Relaxed structures from a DFT study of interstitial O near the interface of amorphous Al2O3 on amorphous InGaZnO4

They can include metastable forms and reference structures, such as a clean host or a free molecule. Learned potentials proposed many of the starting structures, and made any amorphous part.

A periodic cell (Al52Ga20In20O159Zn20, charge +1, net moment 1 μB), relaxed in HSE06:
271
Lattice="11 0 0 0 11 0 0 0 25.6374" pbc="T T T"
O 7.585 9.469 0.222
O 0.268 9.916 0.24
Ga 8.307 3.756 0.303
In 2.592 3.957 0.491
O 5.699 7.194 0.632
Zn 6.935 0.235 0.665
Zn 3.561 0.544 0.675
Ga 5.695 5.314 1.067
O 8.992 5.328 1.071
In 10.96 6.141 1.149
In 3.583 7.519 1.067
O 1.397 7.715 1.123
In 9.411 9.076 1.052
O 5.867 3.233 1.173
O 3.844 5.398 1.297
O 3.079 2.214 1.63
O 9.082 2.684 1.615
Zn 10.989 2.897 1.618
O 3.342 9.811 1.59
O 0.399 0.969 1.733
Zn 1.464 9.643 1.828
O 0.921 4.481 2.182
O 5.818 0.288 2.328
O 9.649 7.538 2.527
O 8.797 10.576 2.477
Ga 5.808 2.11 2.56
O 6.386 5.579 2.858
Zn 8.444 5.802 2.918
Ga 10.364 0.299 3.074
O 4.296 7.703 3.076
Ga 2.854 2.02 3.423
Zn 8.837 2.866 3.514
O 0.396 9.726 3.486
In 4.275 9.88 3.466
O 1.051 6.719 3.719
O 7.152 2.057 3.827
O 4.603 2.675 3.871
Zn 4.992 4.683 3.966
Ga 1.35 4.875 3.96
Ga 10.733 7.981 3.962
O 2.916 0.354 4.136
In 7.376 10.904 4.13
O 9.288 4.555 4.26
Zn 2.872 7.123 4.251
In 6.016 7.333 4.291
O 1.654 3.007 4.35
O 6.019 9.39 4.425
O 10.105 1.456 4.481
O 3.208 5.189 4.561
O 7.891 6.925 5.026
Zn 1.604 10.187 5.009
O 2.961 8.832 5.125
Ga 5.721 2.401 5.479
O 6.159 4.212 5.525
O 8.739 10.057 5.5
Zn 0.119 2.94 5.631
O 10.63 8.12 5.763
O 6.585 0.876 5.947
O 0.842 4.885 5.875
In 8.217 5.022 5.94
O 5.07 6.836 6.135
In 2.785 4.014 6.338
In 9.76 0.528 6.473
O 4.145 2.306 6.558
In 8.648 8.237 6.593
Zn 0.264 6.514 6.698
O 0.803 10.727 6.701
In 3.854 8.279 6.918
O 9.735 2.589 7.029
Zn 2.752 0.913 7.072
O 1.496 2.505 7.144
O 4.166 10.374 7.312
Zn 5.609 5.375 7.383
O 9.379 6.303 7.365
O 1.726 7.654 7.593
In 6.342 10.819 7.675
O 7.417 4.425 7.779
O 7.05 8.828 7.848
Ga 0.786 9.258 7.843
O 3.962 4.475 7.991
O 8.422 0.414 8.141
In 8.083 2.55 8.472
Ga 4.399 2.698 8.508
O 6.073 1.871 8.632
O 10.106 9.027 8.609
In 0.242 3.017 8.738
Zn 8.548 5.501 8.992
O 4.172 8.289 9.011
O 3.312 1.167 9.084
Ga 3.842 10.185 9.198
O 5.889 6.066 9.315
O 1.929 9.763 9.276
O 10.921 1.131 9.561
O 9.455 3.799 9.601
Zn 2.243 7.587 9.562
In 6.262 8.095 9.63
O 5.628 10.38 9.871
Zn 1.63 0.519 10.042
O 1.649 3.851 10.001
In 9.339 10.929 9.97
Ga 9.963 7.879 10.106
O 8.316 7.005 10.24
O 4.53 3.391 10.349
Ga 4.675 5.247 10.395
O 0.478 6.924 10.387
Zn 6.119 1.354 10.546
O 8.082 1.53 10.575
O 3.177 6.386 10.792
Ga 2.874 2.966 11.131
O 9.67 9.351 11.261
In 9.248 2.888 11.626
In 1.207 5.299 11.566
O 3.326 9.33 11.625
O 2.221 1.343 11.664
O 5.853 8.387 11.893
Zn 7.517 6.194 11.967
Ga 4.188 7.45 12
O 5.369 5.865 12.1
Zn 5.032 10.271 12.059
O 5.288 1.16 12.231
O 10.923 3.759 12.288
O 8.022 4.408 12.391
O 2.839 4.175 12.485
O 10.206 1.074 12.665
Ga 1.015 1.261 13.008
Ga 9.714 8.925 13.052
Ga 2.18 9.171 13.051
O 8.232 7.734 13.204
O 0.502 8.305 13.308
Zn 4.378 4.669 13.443
O 0.733 5.626 13.641
O 3.237 7.659 13.562
Ga 6.613 8.401 13.735
Ga 5.976 1.794 13.779
O 1.614 10.706 13.909
O 7.802 2.058 13.951
O 5.993 10.1 13.993
O 5.85 3.619 14.057
Al 7.696 3.947 14.069
Al 0.086 4.04 14.076
O 0.946 2.479 14.329
O 9.467 9.975 14.518
Al 0.682 7.043 14.583
In 9.517 1.127 14.671
O 9.43 3.864 14.815
O 7.377 5.521 14.993
O 5.682 7.618 15.232
O 5.066 1.268 15.347
O 4.088 5.718 15.261
O 3.459 9.522 15.276
Al 3.68 7.574 15.354
Al 4.988 10.487 15.376
O 10.193 7.264 15.471
O 1.991 6.896 15.72
Al 1.949 10.43 15.684
O 3.046 3.421 15.824
Al 5.768 5.68 15.836
Al 8.661 6.43 15.885
O 0.666 4.301 16.012
Al 2.432 5.098 16.038
Al 9.769 8.999 15.993
Al 1.392 2.546 16.09
O 8.137 8.117 16.239
O 2.202 1.001 16.329
O 10.514 1.914 16.423
Al 4.55 2.712 16.395
O 0.488 9.608 16.357
O 8.216 0.312 16.456
Al 9.79 3.598 16.649
O 5.7 4.069 16.75
Al 6.518 8.202 16.939
O 5.536 9.745 16.867
O 8.907 5.173 17.131
O 8.748 10.284 17.055
O 8.027 2.841 17.228
O 3.942 7.661 17.3
O 6.566 6.348 17.386
Al 7.243 4.394 17.589
O 2.723 10.17 17.747
O 2.49 5.241 17.813
O 4.263 1.919 17.939
Al 4.177 9.285 17.919
Al 7.882 1.311 18.014
O 1.52 2.615 18.063
Al 0.968 9.585 18.118
Al 2.602 1.056 18.18
Al 2.729 6.876 18.356
O 10.307 3.551 18.472
O 1.385 7.949 18.586
O 6.478 0.559 18.688
Al 10.905 1.857 18.738
Al 1.162 4.342 18.653
O 6.748 8.484 18.711
O 10.251 9.122 18.692
O 0.854 0.244 18.838
O 9.326 0.971 18.939
O 0.117 5.764 18.916
Al 9.454 5.066 19.233
Al 7.205 6.777 19.152
O 7.477 4.745 19.315
O 8.943 6.838 19.335
Al 10.698 7.454 19.322
Al 5.083 1.51 19.498
O 4.559 9.339 19.667
Al 9.495 10.362 19.698
Al 6.385 9.956 19.814
O 3.32 0.887 19.918
O 3.487 6.736 19.948
O 1.907 4.267 20.343
O 5.966 6.384 20.366
O 0.497 1.953 20.482
O 5.993 2.801 20.453
O 7.995 10.186 20.512
Al 0.987 0.222 20.753
Al 6.16 4.622 20.799
Al 4.867 7.758 20.768
O 5.554 0.351 20.897
O 2.054 9.763 20.859
O 9.781 4.704 20.954
O 0.105 7.476 21.043
Al 3.75 10.46 20.981
Al 2.972 5.492 21.076
O 10.439 10.436 21.132
Al 1.347 3.036 21.501
O 6.226 8.782 21.455
O 4.391 4.574 21.644
Al 6.603 1.659 21.826
Al 0.071 5.783 21.834
Al 1.66 8.184 21.792
O 3.626 8.274 22.008
Al 7.609 9.625 22.143
O 1.847 6.301 22.161
O 8.265 2.348 22.25
O 7.193 4.857 22.306
Al 8.873 4.203 22.399
O 2.715 2.472 22.523
O 1.021 0.487 22.558
O 0.477 4.013 22.645
O 3.868 10.941 22.778
Al 4.166 3.38 22.931
Al 10.618 10.261 22.902
O 6.998 0.11 23.006
O 9.07 9.084 22.999
O 5.62 2.397 23.133
O 9.79 5.939 23.098
Al 2.483 0.871 23.331
O 0.774 8.873 23.288
O 5.043 6.466 23.574
Al 4.155 7.93 23.637
Al 6.587 5.77 23.709
Al 5.361 10.846 23.737
Al 9.29 7.468 23.763
Al 8.712 1.734 23.867
O 10.001 0.541 24.192
O 9.327 3.546 24.193
O 7.591 7.171 24.187
O 5.375 9.14 24.243
Al 0.11 3.94 24.332
O 4.082 3.49 24.692
O 2.839 8.056 24.767
O 2.149 0.539 24.982
Al 5.731 2.652 25.026
Al 1.051 8.402 25.018
O 6.701 4.623 25.099
O 5.21 0.819 25.226
O 7.516 1.966 25.176
O 1.013 5.136 25.225
O 10.277 7.667 25.229
Al 6.566 8.225 25.188
O 0.581 2.576 25.335
Al 0.442 0.75 25.505

A periodic cell (Al52Ga20In20O159Zn20), relaxed in HSE06:
271
Lattice="11 0 0 0 11 0 0 0 25.6374" pbc="T T T"
O 0.3 9.927 0.237
Ga 8.317 3.761 0.291
O 7.614 9.486 0.251
In 2.615 3.962 0.48
Zn 6.891 0.244 0.618
O 5.722 7.183 0.601
Zn 3.65 0.541 0.705
O 9.012 5.34 1.028
Ga 5.712 5.31 1.076
In 10.99 6.145 1.146
In 3.615 7.534 1.073
O 1.43 7.717 1.115
In 9.445 9.101 1.096
O 5.913 3.256 1.173
O 3.86 5.412 1.297
O 3.103 2.234 1.613
O 9.077 2.694 1.602
Zn 10.983 2.892 1.619
O 3.373 9.767 1.558
O 0.423 0.973 1.729
Zn 1.505 9.653 1.826
O 5.621 0.342 2.133
O 0.92 4.47 2.178
Ga 5.82 2.099 2.549
O 9.701 7.518 2.522
O 8.861 10.517 2.611
O 6.413 5.597 2.861
Zn 8.461 5.782 2.873
Ga 10.431 0.313 3.114
O 4.39 7.734 3.081
Ga 2.899 2.014 3.404
In 4.389 9.918 3.406
Zn 8.827 2.829 3.514
O 0.458 9.718 3.487
O 1.13 6.709 3.691
O 7.15 1.944 3.819
O 4.639 2.678 3.871
Ga 10.806 7.957 3.946
Zn 5.03 4.701 3.996
Ga 1.364 4.853 3.95
O 2.968 0.329 4.077
O 9.232 4.551 4.219
Zn 2.953 7.114 4.246
In 6.103 7.397 4.298
O 6.173 9.476 4.343
O 10.085 1.505 4.437
O 1.698 2.973 4.351
In 7.623 10.94 4.405
O 3.223 5.174 4.551
Zn 1.682 10.157 4.989
O 7.952 6.984 5.063
O 3.05 8.821 5.124
Ga 5.722 2.366 5.503
O 6.179 4.174 5.528
Zn 0.088 2.787 5.608
O 10.712 8.085 5.738
O 0.796 4.812 5.82
O 8.91 10.165 5.839
In 8.225 5.05 5.92
O 6.673 0.931 6.096
O 5.123 6.806 6.097
In 2.75 3.942 6.279
O 4.115 2.252 6.524
Zn 0.307 6.456 6.661
In 8.756 8.233 6.683
O 0.969 10.667 6.738
In 3.938 8.26 6.913
In 9.928 0.407 7.12
Zn 2.756 0.843 7.06
O 1.455 2.473 7.14
O 9.713 2.51 7.119
O 9.435 6.255 7.341
O 4.215 10.346 7.339
Zn 5.589 5.317 7.368
O 1.81 7.537 7.57
O 7.437 4.454 7.759
O 7.027 8.795 7.813
Ga 0.89 9.132 7.8
In 6.371 10.824 7.808
O 3.906 4.438 7.941
O 10.171 8.912 8.441
O 8.349 0.402 8.539
In 8.013 2.583 8.506
Ga 4.309 2.685 8.499
O 6.004 1.949 8.659
In 0.219 3.056 8.727
O 3.253 1.155 9.04
Zn 8.544 5.554 8.973
O 4.184 8.246 8.998
Ga 3.84 10.136 9.223
O 10.861 1.017 9.292
O 5.861 5.967 9.299
O 1.943 9.697 9.289
O 9.451 3.87 9.596
Zn 2.261 7.516 9.554
In 6.274 8.01 9.568
Zn 1.584 0.501 9.928
O 5.575 10.466 9.886
O 1.548 3.928 10.03
Ga 9.953 7.968 10.057
O 8.325 7.058 10.196
O 4.404 3.37 10.383
Ga 4.645 5.223 10.42
O 0.456 6.993 10.435
In 9.308 0.294 10.506
Zn 5.949 1.459 10.57
O 7.912 1.852 10.707
O 3.139 6.343 10.81
Ga 2.736 3.029 11.168
O 9.702 9.407 11.254
O 2.076 1.373 11.566
In 9.102 3.252 11.623
In 1.134 5.378 11.645
O 5.883 8.254 11.634
O 3.363 9.299 11.669
Zn 7.336 6.468 12.037
Ga 4.21 7.441 11.999
Zn 5.209 10.123 12.045
O 5.284 5.8 12.128
O 5.247 1.063 12.274
O 10.923 3.676 12.317
O 10.105 0.994 12.449
O 7.98 4.691 12.508
O 2.693 4.167 12.596
Ga 0.894 1.206 12.911
Ga 2.159 9.095 13.047
Ga 9.702 8.988 13.055
O 8.202 7.885 13.226
O 0.425 8.31 13.44
Zn 4.299 4.69 13.495
O 3.132 7.541 13.511
Ga 5.944 1.818 13.75
O 0.411 5.664 13.665
O 1.563 10.688 13.818
O 7.769 2.104 13.876
O 5.993 10.024 14.019
O 5.808 3.631 14.07
Al 0.011 3.998 14.108
Al 7.631 4.034 14.121
Ga 6.84 8.423 14.329
O 0.684 2.288 14.356
O 9.518 10.108 14.52
In 9.475 1.248 14.672
Al 0.477 7.022 14.712
O 9.369 3.736 14.848
O 5.476 7.446 15.04
O 7.359 5.558 15.079
O 3.389 9.496 15.201
O 5.023 1.281 15.303
O 3.998 5.625 15.32
Al 3.619 7.492 15.291
Al 4.881 10.507 15.289
Al 1.897 10.42 15.579
O 1.896 6.823 15.696
O 10.022 7.351 15.71
O 2.988 3.342 15.799
O 0.645 4.23 15.943
Al 5.715 5.801 15.897
Al 2.39 5.039 16.039
O 7.856 8.369 15.998
Al 9.813 9.143 15.994
Al 1.351 2.473 16.101
Al 8.409 6.539 16.185
O 2.186 0.935 16.318
Al 4.544 2.734 16.378
O 0.53 9.6 16.364
O 7.995 0.159 16.473
O 10.479 1.871 16.54
Al 9.768 3.574 16.686
O 5.656 4.12 16.793
O 5.465 9.865 16.817
O 8.007 2.83 17.215
O 8.969 5.136 17.176
Al 7.145 9.516 17.183
O 8.885 10.231 17.223
O 3.892 7.607 17.256
O 6.812 6.303 17.368
Al 7.237 4.398 17.605
O 2.453 5.196 17.811
O 2.784 10.131 17.805
O 4.299 1.884 17.913
Al 4.224 9.197 17.886
Al 7.957 1.282 17.973
O 1.549 2.584 18.05
Al 1.025 9.575 18.131
Al 2.637 1.004 18.167
Al 2.718 6.837 18.337
O 10.35 3.545 18.494
O 1.387 7.919 18.578
O 6.556 0.476 18.678
Al 10.928 1.837 18.711
Al 1.161 4.303 18.697
O 6.937 8.696 18.712
O 0.884 0.234 18.838
O 10.302 9.137 18.759
O 9.338 1.016 19.009
O 0.144 5.746 18.988
Al 7.23 6.925 19.031
Al 9.449 5.059 19.219
O 8.96 6.86 19.244
O 7.529 4.667 19.34
Al 10.726 7.451 19.327
Al 5.11 1.492 19.478
O 4.633 9.293 19.657
Al 9.53 10.396 19.735
O 3.359 0.859 19.912
O 3.51 6.727 19.928
Al 6.42 9.99 19.946
O 6.027 6.443 20.25
O 6.011 2.79 20.422
O 1.955 4.237 20.351
O 0.542 1.952 20.473
O 8.046 10.244 20.6
Al 6.235 4.648 20.729
Al 1.024 0.229 20.752
Al 4.894 7.747 20.77
O 2.062 9.744 20.837
O 5.586 0.362 20.902
O 9.785 4.734 20.958
Al 3.754 10.417 20.965
Al 3 5.487 21.055
O 0.097 7.489 21.06
O 10.482 10.456 21.163
Al 1.382 3.02 21.513
O 6.275 8.789 21.479
O 4.446 4.604 21.602
Al 6.638 1.688 21.81
Al 0.083 5.786 21.822
Al 1.665 8.182 21.788
O 3.658 8.299 21.992
O 1.87 6.306 22.13
O 8.295 2.363 22.243
Al 7.662 9.632 22.201
O 7.22 4.891 22.275
Al 8.889 4.208 22.392
O 2.768 2.488 22.526
O 1.084 0.5 22.561
O 0.502 4.012 22.637
O 3.893 10.93 22.752
Al 4.214 3.42 22.904
Al 10.668 10.28 22.921
O 7.029 0.126 23.019
O 9.12 9.093 23.039
O 5.666 2.446 23.104
O 9.832 5.943 23.119
Al 2.541 0.889 23.344
O 0.814 8.882 23.294
O 5.08 6.494 23.502
Al 4.187 7.949 23.627
Al 6.613 5.787 23.689
Al 5.383 10.852 23.706
Al 9.33 7.469 23.787
Al 8.741 1.743 23.861
O 10.041 0.561 24.186
O 9.349 3.551 24.182
O 7.62 7.187 24.184
O 5.413 9.153 24.244
Al 0.129 3.954 24.325
O 4.119 3.539 24.669
O 2.872 8.049 24.755
O 2.205 0.557 24.996
Al 5.761 2.69 24.998
Al 1.085 8.408 25.025
O 5.213 0.865 25.146
O 6.715 4.626 25.067
O 7.534 1.975 25.159
O 1.042 5.146 25.216
O 10.306 7.682 25.248
Al 6.604 8.239 25.197
O 0.606 2.59 25.331
Al 0.495 0.763 25.51

A periodic cell (Al52Ga20In20O159Zn20, charge -1, net moment 1 μB), relaxed in HSE06:
271
Lattice="11 0 0 0 11 0 0 0 25.6374" pbc="T T T"
O 7.62 9.477 0.247
O 0.31 9.925 0.243
Ga 8.332 3.751 0.278
In 2.623 3.95 0.463
Zn 6.886 0.231 0.604
O 5.739 7.181 0.61
Zn 3.659 0.53 0.691
O 9.019 5.331 1.029
Ga 5.72 5.301 1.074
In 10.995 6.141 1.136
In 3.624 7.525 1.064
O 1.437 7.71 1.109
In 9.451 9.094 1.092
O 5.91 3.244 1.171
O 3.866 5.404 1.28
O 3.38 9.754 1.546
O 3.104 2.226 1.603
O 9.085 2.69 1.599
Zn 10.991 2.886 1.613
O 0.427 0.968 1.726
Zn 1.513 9.642 1.829
O 5.615 0.333 2.118
O 0.921 4.467 2.174
Ga 5.828 2.086 2.548
O 9.701 7.508 2.522
O 8.872 10.504 2.609
O 6.414 5.578 2.866
Zn 8.466 5.765 2.875
Ga 10.44 0.305 3.113
O 4.389 7.717 3.076
Ga 2.896 2.003 3.395
In 4.394 9.902 3.395
Zn 8.829 2.816 3.511
O 0.463 9.707 3.488
O 1.134 6.705 3.688
O 7.163 1.919 3.805
O 4.639 2.656 3.868
Ga 1.366 4.846 3.942
Ga 10.806 7.948 3.946
O 2.962 0.31 4.046
Zn 5.036 4.679 4.007
O 9.221 4.537 4.23
Zn 2.958 7.102 4.248
O 1.694 2.962 4.345
In 6.098 7.376 4.306
O 6.184 9.451 4.312
O 10.09 1.494 4.438
In 7.624 10.921 4.402
O 3.223 5.158 4.543
Zn 1.692 10.149 4.991
O 7.939 6.96 5.088
O 3.058 8.811 5.12
Ga 5.685 2.34 5.521
O 6.17 4.14 5.543
Zn 0.067 2.798 5.613
O 10.694 8.065 5.736
O 0.789 4.81 5.803
O 8.908 10.153 5.839
In 8.225 5.025 5.944
O 6.617 0.881 6.068
O 5.104 6.791 6.1
In 2.729 3.925 6.274
O 4.073 2.228 6.522
Zn 0.299 6.446 6.668
In 8.747 8.221 6.701
O 0.961 10.651 6.73
In 3.923 8.25 6.923
In 9.918 0.42 7.108
Zn 2.714 0.832 7.092
O 1.419 2.473 7.144
O 9.677 2.523 7.11
Zn 5.576 5.304 7.385
O 9.439 6.232 7.359
O 4.178 10.335 7.356
O 1.795 7.536 7.571
O 7.428 4.455 7.782
O 7.004 8.781 7.812
Ga 0.871 9.131 7.814
In 6.338 10.814 7.813
O 3.883 4.425 7.926
O 10.152 8.894 8.448
O 8.323 0.39 8.51
In 7.991 2.578 8.535
Ga 4.273 2.68 8.51
O 5.972 1.946 8.63
In 0.195 3.041 8.752
Zn 8.571 5.517 9.008
O 4.166 8.235 9.004
O 3.217 1.151 9.056
O 10.845 0.977 9.231
Ga 3.813 10.119 9.249
O 5.824 5.95 9.304
O 1.915 9.688 9.302
O 9.434 3.821 9.641
Zn 2.241 7.497 9.56
In 6.261 7.984 9.57
O 5.55 10.473 9.882
Zn 1.551 0.489 9.963
O 1.538 3.917 10.035
Ga 9.94 7.955 10.076
O 8.311 7.044 10.194
O 4.378 3.361 10.384
O 0.44 6.969 10.428
In 9.288 0.264 10.467
Ga 4.626 5.213 10.451
Zn 5.913 1.452 10.557
O 7.865 1.817 10.674
O 3.128 6.347 10.821
Ga 2.711 3.011 11.19
O 9.701 9.394 11.264
O 2.013 1.374 11.589
O 5.865 8.263 11.617
In 9.079 3.124 11.713
In 1.106 5.367 11.664
O 3.347 9.32 11.66
Ga 4.203 7.449 12.002
O 5.282 5.807 12.138
Zn 7.348 6.461 12.056
Zn 5.193 10.135 12.059
O 10.06 1.035 12.331
O 5.208 1.088 12.265
O 10.899 3.697 12.327
O 7.991 4.679 12.495
O 2.7 4.183 12.587
Ga 0.801 1.217 12.938
Ga 9.701 9 13.082
Ga 2.149 9.115 13.05
O 8.188 7.912 13.215
O 0.421 8.305 13.434
Zn 4.289 4.708 13.516
O 3.125 7.559 13.506
Ga 5.927 1.851 13.729
O 0.412 5.663 13.695
O 7.77 2.13 13.785
O 1.519 10.695 13.816
O 5.97 10.039 13.99
O 5.814 3.659 14.079
Al 10.995 3.99 14.12
Al 7.635 4.069 14.119
Ga 6.836 8.452 14.344
O 0.73 2.333 14.355
O 9.556 10.121 14.553
Al 0.471 7.036 14.728
In 9.211 1.186 14.934
O 9.352 3.739 14.864
O 5.467 7.453 15.014
O 7.365 5.592 15.072
O 3.383 9.519 15.185
O 4.992 1.316 15.268
O 3.997 5.641 15.325
Al 3.621 7.513 15.287
Al 4.885 10.539 15.284
Al 1.883 10.434 15.57
O 1.901 6.839 15.7
O 10.024 7.38 15.726
O 2.991 3.365 15.797
Al 5.72 5.827 15.899
O 0.633 4.243 15.97
Al 2.385 5.055 16.042
O 7.839 8.403 15.973
Al 1.361 2.481 16.088
Al 9.818 9.173 16.066
Al 8.406 6.583 16.188
O 7.773 0.316 16.342
O 2.193 0.94 16.319
Al 4.552 2.759 16.369
O 0.563 9.593 16.4
O 10.487 1.888 16.559
Al 9.792 3.617 16.694
O 5.671 4.142 16.792
O 5.481 9.892 16.791
Al 7.219 9.661 17.141
O 8.044 2.866 17.206
O 8.985 5.177 17.178
O 3.93 7.615 17.249
O 6.823 6.319 17.368
O 9.003 9.999 17.477
Al 7.259 4.418 17.603
O 2.471 5.202 17.813
O 2.835 10.141 17.828
Al 7.966 1.256 17.874
O 4.312 1.907 17.902
Al 4.286 9.206 17.879
O 1.563 2.597 18.043
Al 2.652 1.016 18.161
Al 1.1 9.566 18.163
Al 2.778 6.833 18.337
O 10.37 3.571 18.497
O 1.452 7.898 18.597
O 6.565 0.5 18.683
Al 10.928 1.85 18.683
Al 1.175 4.306 18.696
O 6.88 8.735 18.659
O 0.912 0.253 18.826
O 10.453 9.128 18.902
O 9.333 1.055 18.979
O 0.161 5.747 19.015
Al 7.244 7.003 19.004
Al 9.453 5.077 19.22
O 8.976 6.892 19.243
O 7.558 4.657 19.342
Al 10.776 7.438 19.36
Al 5.136 1.51 19.459
O 4.634 9.309 19.673
Al 9.524 10.417 19.66
O 3.388 0.883 19.906
O 3.559 6.716 19.93
Al 6.427 10.013 19.916
O 6.07 6.468 20.244
O 6.013 2.814 20.421
O 1.983 4.24 20.352
O 0.551 1.969 20.458
O 8.059 10.219 20.558
Al 1.003 0.24 20.735
Al 6.269 4.669 20.711
Al 4.917 7.761 20.765
O 2.06 9.758 20.837
O 5.612 0.381 20.906
Al 3.755 10.438 20.943
O 9.795 4.748 20.966
Al 3.026 5.489 21.058
O 0.119 7.475 21.097
O 10.443 10.518 21.149
Al 1.404 3.017 21.501
O 6.282 8.803 21.488
O 4.474 4.62 21.615
Al 6.65 1.706 21.783
Al 0.108 5.773 21.834
Al 1.687 8.183 21.794
O 3.662 8.287 21.991
O 1.898 6.297 22.142
O 8.305 2.368 22.231
Al 7.691 9.637 22.167
O 7.236 4.895 22.276
Al 8.899 4.2 22.387
O 1.089 0.508 22.549
O 2.788 2.483 22.519
O 0.522 4.002 22.634
O 3.905 10.924 22.739
Al 4.235 3.415 22.892
Al 10.671 10.287 22.892
O 7.073 0.13 23.017
O 9.135 9.084 23.022
O 5.684 2.438 23.1
O 9.861 5.928 23.142
Al 2.551 0.881 23.329
O 0.827 8.897 23.292
O 5.099 6.503 23.533
Al 4.197 7.954 23.623
Al 6.628 5.783 23.691
Al 5.409 10.852 23.676
Al 8.727 1.713 23.843
Al 9.346 7.465 23.776
O 10.046 0.552 24.182
O 9.354 3.536 24.178
O 7.639 7.178 24.186
O 5.423 9.158 24.242
Al 0.132 3.947 24.317
O 4.132 3.531 24.659
O 2.88 8.051 24.751
O 2.212 0.551 24.985
Al 5.769 2.68 24.994
Al 1.093 8.415 25.02
O 5.222 0.855 25.128
O 6.727 4.619 25.07
O 7.54 1.967 25.158
O 1.048 5.137 25.213
O 10.316 7.684 25.244
Al 6.611 8.23 25.186
O 0.615 2.585 25.327
Al 0.5 0.757 25.5
